Relaxed structures: Pm-3m CoAl(110) on P-6m2 TaN(10-10)

3 cells of CoAl(110) on 4 of TaN(10-10), with [001] along [0001]; the film is strained by +2.3% and −1.9% in the plane and −0.2% along its normal. The learned potential PET-MAD placed the film on the substrate, for up to three pairs of terminations. DFT then relaxed up to 6 Å on each side of the interface, with the rest of the substrate held and the rest of the film rigid, and the same atoms of each slab alone.

The interface (18 Al, 18 Co, 20 N and 20 Ta atoms), relaxed in r2SCAN+rVV10:
76
Lattice="2.8808 0 0 0 11.722 0 0 0 35.84" pbc="T T F"
Ta 0.001 0.002 6.601
Ta 0.001 2.932 6.601
Ta 0.001 5.863 6.601
Ta 0.001 8.793 6.601
N 1.439 1.467 7.435
N 1.439 4.397 7.435
N 1.439 7.328 7.435
N 1.439 10.258 7.435
Ta 0.002 1.466 9.119
Ta 0.002 4.396 9.119
Ta 0.002 7.327 9.119
Ta 0.002 10.257 9.119
N 1.438 2.929 9.97
N 1.438 5.86 9.97
N 1.438 8.79 9.97
N 1.438 11.721 9.97
Ta 0 0 11.652
Ta 0 2.93 11.652
Ta 0 5.861 11.652
Ta 0 8.791 11.652
N 1.44 1.465 12.498
N 1.44 4.396 12.498
N 1.44 7.326 12.498
N 1.44 10.257 12.498
Ta 2.88 1.46 14.2
Ta 0 4.384 14.184
Ta 0 7.337 14.184
Ta 2.88 10.263 14.199
N 1.439 0 15.036
N 1.44 2.917 15.04
N 1.44 5.861 15.017
N 1.44 8.805 15.039
Ta 2.876 0 16.749
Ta 2.88 5.862 16.694
Ta 2.879 2.96 16.757
Ta 2.879 8.763 16.755
N 1.443 4.404 17.355
N 1.443 7.319 17.351
N 1.434 1.409 17.545
N 1.434 10.312 17.545
Co 1.484 3.957 19.22
Co 1.484 7.752 19.217
Co 1.469 11.717 19.163
Al 0.043 1.939 19.343
Al 0.043 9.774 19.345
Al 0.043 5.854 19.601
Co 1.481 1.944 21.277
Al 0.041 3.879 21.314
Al 0.042 7.833 21.314
Co 1.481 9.768 21.277
Al 0.038 11.717 21.253
Co 1.481 5.856 21.425
Al 0.04 1.939 23.298
Co 1.481 3.89 23.305
Al 0.041 5.856 23.348
Co 1.481 7.822 23.305
Al 0.041 9.773 23.298
Co 1.48 11.717 23.265
Co 1.481 1.949 25.285
Al 0.04 3.902 25.292
Co 1.481 5.856 25.285
Al 0.04 7.81 25.292
Co 1.481 9.764 25.285
Al 0.04 11.717 25.292
Co 1.48 3.902 27.234
Co 1.48 7.809 27.234
Co 1.48 11.716 27.234
Al 0.039 1.948 27.279
Al 0.039 5.856 27.279
Al 0.039 9.763 27.279
Co 1.48 1.951 29.166
Co 1.48 5.859 29.166
Co 1.48 9.766 29.166
Al 0.04 -0.001 29.317
Al 0.04 3.907 29.317
Al 0.04 7.814 29.317

The strained slab of Pm-3m CoAl(110) alone (18 Al and 18 Co atoms), relaxed in r2SCAN+rVV10:
36
Lattice="2.8808 0 0 0 11.722 0 0 0 23.04" pbc="T T F"
Al 0.036 1.952 6.456
Al 0.036 5.859 6.457
Al 0.036 9.767 6.456
Co 1.476 3.905 6.632
Co 1.476 7.813 6.632
Co 1.476 11.72 6.632
Al 0.036 3.905 8.526
Al 0.036 7.812 8.526
Al 0.036 11.72 8.526
Co 1.476 1.951 8.564
Co 1.476 5.859 8.564
Co 1.476 9.766 8.564
Al 0.036 1.951 10.519
Co 1.476 3.905 10.533
Al 0.036 5.858 10.519
Co 1.476 7.812 10.533
Al 0.036 9.766 10.519
Co 1.476 11.719 10.533
Co 1.477 1.951 12.508
Al 0.035 3.904 12.514
Co 1.477 5.858 12.508
Al 0.035 7.812 12.514
Co 1.477 9.766 12.508
Al 0.035 11.719 12.514
Al 0.035 1.951 14.501
Co 1.476 3.904 14.456
Al 0.035 5.858 14.501
Co 1.476 7.811 14.456
Al 0.035 9.765 14.501
Co 1.476 11.719 14.456
Co 1.476 1.953 16.388
Co 1.476 5.861 16.388
Co 1.476 9.768 16.388
Al 0.035 0.001 16.539
Al 0.035 3.909 16.539
Al 0.035 7.816 16.539
